Relaxed structures from a DFT study of these cases:
- S in place of one Si atom in the top plane of the Si-terminated tetragonal MoSi2(112) surface
- S in place of one Si atom 0.5 Å below the Si-terminated tetragonal MoSi2(112) surface
- S in place of one Si atom 2.5 Å below the Si-terminated tetragonal MoSi2(112) surface
- S in place of one Si atom 4.4 Å below the Si-terminated tetragonal MoSi2(112) surface

They can include metastable forms, forms that only their symmetry keeps from distorting, and reference structures, such as a clean host or a free molecule. Many lattices were held, and may come from another functional. Learned potentials proposed many of the starting structures, and made any amorphous part.

A slab (20 Mo, 1 S and 47 Si atoms), relaxed in rev-vdW-DF2 with the first 20 atoms held:
68
Lattice="9.0932 0 0 -4.5466 9.0856 0 0 0 24" pbc="T T F"
Si 2.273 3.452 5.5
Si 6.82 3.452 5.5
Si -2.273 7.995 5.5
Si 2.273 7.995 5.5
Si 0 2.289 6.172
Si 4.546 2.289 6.172
Si 0 6.832 6.172
Si 4.546 6.832 6.172
Mo 2.273 1.168 6.82
Mo 6.82 1.168 6.82
Mo -2.273 5.711 6.82
Mo 2.273 5.711 6.82
Si 0 0.047 7.468
Si 4.546 0.047 7.468
Si 0 4.59 7.468
Si 4.546 4.59 7.468
Si 2.273 3.426 8.141
Si 6.82 3.426 8.141
Si -2.273 7.969 8.141
Si 2.273 7.969 8.141
Mo 0.001 2.294 8.799
Mo 4.548 2.294 8.794
Mo -0.001 6.836 8.798
Mo 4.547 6.838 8.801
Si 2.271 1.163 9.402
Si 6.822 1.162 9.4
Si -2.274 5.707 9.406
Si 2.273 5.706 9.406
Si 0 0.011 10.103
Si 4.55 0.003 10.093
Si 0 4.548 10.098
Si 4.545 4.55 10.091
Mo 2.273 3.428 10.751
Mo 6.818 3.429 10.753
Mo -2.273 7.969 10.757
Mo 2.279 7.964 10.751
Si 0.001 2.313 11.437
Si 4.541 2.297 11.397
Si 0 6.834 11.424
Si 4.548 6.848 11.436
Si 2.27 1.142 12.084
Si 6.826 1.142 12.073
Si -2.279 5.691 12.09
Si 2.268 5.681 12.087
Mo -0.005 0.028 12.723
Mo 4.55 0.006 12.698
Mo 4.538 4.535 12.736
Mo 0.004 4.561 12.73
Si 2.27 3.403 13.322
Si 6.817 3.411 13.304
Si 2.273 7.943 13.311
Si -2.27 7.968 13.325
Si 4.568 2.217 14.026
Si 0.045 2.308 14.207
Si -0.013 6.856 14.192
Si 4.541 6.885 14.206
Mo 6.808 1.11 14.64
Mo 2.304 1.167 14.647
Mo 2.276 5.64 14.671
Mo -2.294 5.669 14.651
Si 4.53 0.026 15.307
Si -0.008 0.066 15.339
Si 4.559 4.621 15.268
Si 0.033 4.636 15.355
Si 7.15 3.315 15.749
Si -2.382 7.918 15.812
Si 2.181 7.864 15.801
S 2.835 3.452 16.091

A slab (20 Mo, 1 S and 47 Si atoms), relaxed in rev-vdW-DF2 with the first 20 atoms held:
68
Lattice="9.0932 0 0 -4.5466 9.0856 0 0 0 24" pbc="T T F"
Si 2.273 3.452 5.5
Si 6.82 3.452 5.5
Si -2.273 7.995 5.5
Si 2.273 7.995 5.5
Si 0 2.289 6.172
Si 4.546 2.289 6.172
Si 0 6.832 6.172
Si 4.546 6.832 6.172
Mo 2.273 1.168 6.82
Mo 6.82 1.168 6.82
Mo -2.273 5.711 6.82
Mo 2.273 5.711 6.82
Si 0 0.047 7.468
Si 4.546 0.047 7.468
Si 0 4.59 7.468
Si 4.546 4.59 7.468
Si 2.273 3.426 8.141
Si 6.82 3.426 8.141
Si -2.273 7.969 8.141
Si 2.273 7.969 8.141
Mo 0.002 2.292 8.797
Mo 4.545 2.291 8.795
Mo 0 6.838 8.798
Mo 4.548 6.838 8.792
Si 2.275 1.162 9.403
Si 6.817 1.16 9.401
Si -2.275 5.703 9.402
Si 2.275 5.7 9.402
Si -0.003 0.004 10.104
Si 4.547 0.009 10.097
Si 4.543 4.547 10.101
Si 0.001 4.55 10.107
Mo 6.815 3.42 10.738
Mo 2.283 7.965 10.746
Mo 2.276 3.425 10.762
Mo -2.288 7.971 10.758
Si 0.016 2.3 11.391
Si 4.542 2.307 11.434
Si 0.007 6.836 11.425
Si 4.547 6.833 11.422
Si 6.81 1.141 12.061
Si 2.289 1.159 12.068
Si -2.27 5.681 12.076
Si 2.268 5.67 12.075
Mo 4.552 0.002 12.7
Mo -0.015 4.538 12.731
Mo 4.553 4.571 12.713
Mo 0 0.036 12.774
Si 6.814 3.4 13.3
Si -2.25 7.945 13.308
Si 2.286 7.928 13.314
Si 2.269 3.423 13.446
Si -0.053 2.297 14.022
Si 4.537 6.772 14.113
Si -0.047 6.873 14.137
Si 4.479 2.288 14.17
Mo 2.256 1.078 14.587
Mo 6.763 1.102 14.596
Mo -2.266 5.637 14.641
Mo 2.265 5.706 14.62
Si 4.447 0.076 15.329
Si 8.957 0.025 15.413
Si 4.371 4.578 15.374
Si 0.049 4.753 15.363
Si 6.358 3.309 15.715
Si -2.623 7.819 15.755
Si 1.9 7.865 15.768
S 0.738 2.094 16.193

A slab (20 Mo, 1 S and 47 Si atoms), relaxed in rev-vdW-DF2 with the first 20 atoms held:
68
Lattice="9.0932 0 0 -4.5466 9.0856 0 0 0 24" pbc="T T F"
Si 2.273 3.452 5.5
Si 6.82 3.452 5.5
Si -2.273 7.995 5.5
Si 2.273 7.995 5.5
Si 0 2.289 6.172
Si 4.546 2.289 6.172
Si 0 6.832 6.172
Si 4.546 6.832 6.172
Mo 2.273 1.168 6.82
Mo 6.82 1.168 6.82
Mo -2.273 5.711 6.82
Mo 2.273 5.711 6.82
Si 0 0.047 7.468
Si 4.546 0.047 7.468
Si 0 4.59 7.468
Si 4.546 4.59 7.468
Si 2.273 3.426 8.141
Si 6.82 3.426 8.141
Si -2.273 7.969 8.141
Si 2.273 7.969 8.141
Mo 0 2.297 8.803
Mo 4.547 2.297 8.803
Mo 0 6.836 8.806
Mo 4.547 6.836 8.799
Si 2.272 1.163 9.402
Si 6.821 1.163 9.402
Si -2.275 5.707 9.403
Si 2.275 5.707 9.403
Si 0 0.006 10.097
Si 4.546 0.007 10.094
Si 0 4.55 10.084
Si 4.547 4.551 10.092
Mo 2.259 3.431 10.762
Mo 6.832 3.431 10.762
Mo -2.272 7.965 10.754
Mo 2.27 7.965 10.754
Si 0 2.306 11.427
Si 4.546 2.307 11.418
Si 0.001 6.843 11.423
Si 4.547 6.844 11.422
Si 2.275 1.139 12.075
Si 6.818 1.139 12.076
Si -2.283 5.681 12.083
Si 2.282 5.68 12.081
Mo -0.002 0.013 12.713
Mo 4.545 0.029 12.709
Mo 4.547 4.559 12.704
Mo 0 4.552 12.807
Si 2.264 3.388 13.331
Si 6.825 3.388 13.328
Si -2.274 7.953 13.326
Si 2.275 7.951 13.324
Si -0.008 6.907 14.126
Si -0.003 2.239 14.151
Si 4.542 2.308 14.154
Si 4.538 6.857 14.172
Mo 2.274 1.104 14.638
Mo 6.814 1.099 14.644
Mo -2.244 5.63 14.636
Mo 2.246 5.63 14.639
Si 4.511 0.009 15.319
S -0.002 4.614 15.311
Si 4.544 4.656 15.286
Si 4.515 9.081 15.321
Si 6.494 3.264 15.842
Si 2.113 7.857 15.847
Si 2.583 3.264 15.852
Si -2.438 7.859 15.851

A slab (20 Mo, 1 S and 47 Si atoms), relaxed in rev-vdW-DF2 with the first 20 atoms held:
68
Lattice="9.0932 0 0 -4.5466 9.0856 0 0 0 24" pbc="T T F"
Si 2.273 3.452 5.5
Si 6.82 3.452 5.5
Si -2.273 7.995 5.5
Si 2.273 7.995 5.5
Si 0 2.289 6.172
Si 4.546 2.289 6.172
Si 0 6.832 6.172
Si 4.546 6.832 6.172
Mo 2.273 1.168 6.82
Mo 6.82 1.168 6.82
Mo -2.273 5.711 6.82
Mo 2.273 5.711 6.82
Si 0 0.047 7.468
Si 4.546 0.047 7.468
Si 0 4.59 7.468
Si 4.546 4.59 7.468
Si 2.273 3.426 8.141
Si 6.82 3.426 8.141
Si -2.273 7.969 8.141
Si 2.273 7.969 8.141
Mo 0.001 2.296 8.79
Mo 4.547 2.295 8.791
Mo -0.002 6.835 8.792
Mo 4.55 6.835 8.789
Si 2.274 1.163 9.399
Si 6.819 1.162 9.4
Si -2.273 5.701 9.403
Si 2.274 5.701 9.402
Si -0.003 0.007 10.094
Si 4.547 0.008 10.096
Si 0.001 4.547 10.113
Si 4.547 4.546 10.102
Mo 6.822 3.424 10.749
Mo -2.274 7.965 10.74
Mo 2.271 7.963 10.73
Mo 2.271 3.421 10.753
Si 0.001 2.313 11.43
Si 4.545 2.31 11.434
Si 0.007 6.839 11.436
Si 4.547 6.838 11.426
Si 2.267 1.138 12.063
Si 6.808 1.148 12.07
Si -2.274 5.68 12.067
Si 2.278 5.672 12.068
Mo 4.547 0.015 12.699
Mo 9.075 0.013 12.692
Mo 4.56 4.561 12.724
Mo -0.009 4.556 12.755
Si 2.272 7.931 13.285
Si -2.261 7.956 13.298
Si 2.305 3.41 13.382
Si 6.838 3.41 13.361
Si -0.042 2.211 14.112
Si 4.481 2.272 14.155
Si -0.013 6.785 14.186
Si 4.563 6.82 14.17
Mo 2.244 1.093 14.593
Mo 6.789 1.092 14.611
Mo -2.286 5.675 14.647
Mo 2.323 5.69 14.597
Si 4.47 0.03 15.273
Si 8.996 0.007 15.291
Si 0.633 4.099 15.369
Si 4.471 4.588 15.379
Si 2.061 7.864 15.745
Si 6.425 3.254 15.822
Si -2.515 7.913 15.753
S -1.158 4.644 16.659

A slab (20 Mo, 1 S and 47 Si atoms), relaxed in rev-vdW-DF2 with the first 20 atoms held:
68
Lattice="9.0932 0 0 -4.5466 9.0856 0 0 0 24" pbc="T T F"
Si 2.273 3.452 5.5
Si 6.82 3.452 5.5
Si -2.273 7.995 5.5
Si 2.273 7.995 5.5
Si 0 2.289 6.172
Si 4.546 2.289 6.172
Si 0 6.832 6.172
Si 4.546 6.832 6.172
Mo 2.273 1.168 6.82
Mo 6.82 1.168 6.82
Mo -2.273 5.711 6.82
Mo 2.273 5.711 6.82
Si 0 0.047 7.468
Si 4.546 0.047 7.468
Si 0 4.59 7.468
Si 4.546 4.59 7.468
Si 2.273 3.426 8.141
Si 6.82 3.426 8.141
Si -2.273 7.969 8.141
Si 2.273 7.969 8.141
Mo -0.001 2.293 8.804
Mo 4.547 2.293 8.804
Mo -0.004 6.839 8.804
Mo 4.551 6.839 8.804
Si 2.273 1.165 9.395
Si 6.82 1.16 9.403
Si -2.274 5.709 9.401
Si 2.273 5.709 9.401
Si -0.002 0.007 10.093
Si 4.547 0.007 10.093
Si 0.001 4.548 10.096
Si 4.545 4.549 10.097
Mo 2.272 3.438 10.749
Mo 6.819 3.416 10.757
Mo -2.274 7.971 10.78
Mo 2.273 7.972 10.763
Si -0.012 2.303 11.437
Si 4.556 2.303 11.438
Si 0.013 6.832 11.423
Si 4.532 6.832 11.423
Si 2.272 1.206 12.031
Si -2.274 5.644 12.039
Si 6.819 1.134 12.088
Si 2.272 5.682 12.092
Mo -0.004 4.56 12.719
Mo 4.548 4.56 12.72
Mo -4.503 9.072 12.722
Mo -0.045 9.071 12.721
Si 2.271 3.41 13.324
Si 6.818 3.4 13.332
Si 2.268 7.942 13.326
S -2.274 8.011 13.316
Si -0.002 2.29 14.224
Si 4.542 2.293 14.226
Si 0.023 6.815 14.262
Si 4.52 6.816 14.256
Mo 2.271 1.081 14.599
Mo 6.817 1.098 14.638
Mo -2.277 5.671 14.608
Mo 2.271 5.636 14.658
Si -0.024 4.528 15.319
Si 4.547 4.533 15.323
Si -4.532 9.075 15.332
Si -0.018 9.074 15.331
Si 2.236 3.31 15.83
Si 6.774 3.359 15.844
Si 2.278 7.867 15.832
Si -2.285 7.861 15.999

A slab (20 Mo, 1 S and 47 Si atoms), relaxed in rev-vdW-DF2 with the first 20 atoms held:
68
Lattice="9.0932 0 0 -4.5466 9.0856 0 0 0 24" pbc="T T F"
Si 2.273 3.452 5.5
Si 6.82 3.452 5.5
Si -2.273 7.995 5.5
Si 2.273 7.995 5.5
Si 0 2.289 6.172
Si 4.546 2.289 6.172
Si 0 6.832 6.172
Si 4.546 6.832 6.172
Mo 2.273 1.168 6.82
Mo 6.82 1.168 6.82
Mo -2.273 5.711 6.82
Mo 2.273 5.711 6.82
Si 0 0.047 7.468
Si 4.546 0.047 7.468
Si 0 4.59 7.468
Si 4.546 4.59 7.468
Si 2.273 3.426 8.141
Si 6.82 3.426 8.141
Si -2.273 7.969 8.141
Si 2.273 7.969 8.141
Mo 4.547 2.301 8.812
Mo 0 6.849 8.798
Mo 4.547 6.828 8.8
Mo 0 2.291 8.867
Si 2.29 1.152 9.4
Si 6.803 1.152 9.4
Si -2.28 5.71 9.406
Si 2.28 5.71 9.405
Si 4.547 0.003 10.103
Si 0.001 4.627 10.056
Si 4.547 4.55 10.1
Si 4.546 9.035 10.06
Mo 2.243 3.407 10.761
Mo 6.85 3.406 10.762
Mo -2.275 7.968 10.756
Mo 2.274 7.968 10.756
Si 4.547 2.307 11.441
S 0 2.352 11.408
Si -0.001 6.844 11.457
Si 4.546 6.854 11.457
Si 2.332 1.122 12.102
Si 6.764 1.123 12.102
Si -2.269 5.678 12.086
Si 2.269 5.677 12.086
Mo 0.001 0.038 12.689
Mo -0.001 4.484 12.67
Mo 4.547 4.549 12.699
Mo 0.001 9.084 12.715
Si -2.285 7.943 13.336
Si 2.282 7.943 13.334
Si 2.288 3.399 13.354
Si 6.804 3.4 13.354
Si 4.544 2.294 14.24
Si 4.545 6.837 14.202
Si -0.002 6.872 14.27
Si -0.002 2.31 14.361
Mo 2.267 1.108 14.643
Mo 6.825 1.108 14.644
Mo -2.269 5.652 14.632
Mo 2.268 5.651 14.631
Si 4.539 0.01 15.329
Si -0.006 4.564 15.288
Si 4.538 4.551 15.308
Si 4.539 9.066 15.286
Si 2.256 3.342 15.873
Si 6.765 3.34 15.873
Si -2.329 7.878 15.861
Si 2.257 7.878 15.858
